Relaxed crystal structures

LaVO3 (Pnma), relaxed in r2SCAN:
{"group": "Pnma", "cell": {"a": 5.47, "b": 7.943, "c": 5.54}, "sites": [["La", "4c", 0.0253, 0.25, 0.4972], ["V", "4a", 0, 0, 0], ["O", "4c", 0.4887, 0.25, 0.5728], ["O", "8d", 0.2213, 0.5398, 0.7217]]}
